Crystal record: MgSb2F12 (P-1)

MgSb2F12 was derived from MgBi2F12 (P-1; itself a constructed crystal) by replacing Bi by Sb.

The geometry is from r2SCAN+D3(BJ) (500 eV cutoff) under symmetry constraints. Values from the hybrid HSE06+D3(BJ) and rVV10 follow a separate relaxation.

Computing times, on virtual CPUs of a shared AMD EPYC server
Method | k-points | One run
r2SCAN+D3(BJ) | 5×5×3 | 84 s on 1 CPU
rVV10 | 5×5×3 | 48 s on 1 CPU
DSH+SOC | 3×3×2 | 6.6 min on 2 CPUs
HSE06+D3(BJ) | 3×3×2 | 59 s on 1 CPU
One run is the wall time to compute the 15-atom cell from scratch, at fixed geometry with those k-points, plus any analysis of its bands, orbitals and charges, which differs between methods. One run of DSH+SOC leaves out the run for its permittivity. Semilocal runs correct the energies, forces and stresses of HSE06+D3(BJ) for a coarse k-mesh, and a single run's time leaves them out.

Spin-orbit coupling is left out of the properties listed below, though the crystal holds Sb. HSE06+D3(BJ): In tests on layered crystals, this functional made a layer's own lattice about 1% too small, and put the layers about 3% too close. The HSE06+D3(BJ) k-mesh is coarse, which can put its gap about 0.05 eV off.

The crystal is triclinic (P-1). Its primitive cell in POSCAR format:
MgSb2F12
1.0
4.9747 0.0071 -0.0186
2.4338 4.768 -0.0359
0.1141 2.6215 8.1843
F Mg Sb
12 1 2
Direct
0.0151 0.7328 0.8733
0.9849 0.2672 0.1267
0.0317 0.2632 0.4422
0.9683 0.7368 0.5578
0.0783 0.259 0.8103
0.9217 0.741 0.1897
0.4469 0.747 0.0652
0.5531 0.253 0.9348
0.4638 0.7469 0.3693
0.5362 0.2531 0.6307
0.4572 0.7444 0.7106
0.5428 0.2556 0.2894
0 0 0
0.2677 0.5089 0.7355
0.7323 0.4911 0.2645

Property | r2SCAN+D3(BJ) | HSE06+D3(BJ) | rVV10
Band gap (eV) | 5.59 | 7.21 | 4.04
Formation energy (eV/atom) | −2.766 | −2.625 | −2.585
Volume per atom (Å³) | 12.96 | 13.44 | 13.40
Bulk modulus (GPa) | n/a | 19 | 23
Harmonic-mean electron mass (m_e) | 0.792 | 0.769 | 0.786

In r2SCAN+D3(BJ) the gap is nearly direct; the valence edge is mainly F p; the conduction edge is mainly Sb s and F p. The hybrid DSH+SOC in a DFT program disagrees on the band gap, giving 11.31 eV.

At 0 K, r2SCAN+D3(BJ) finds no imaginary vibration at the zone centre.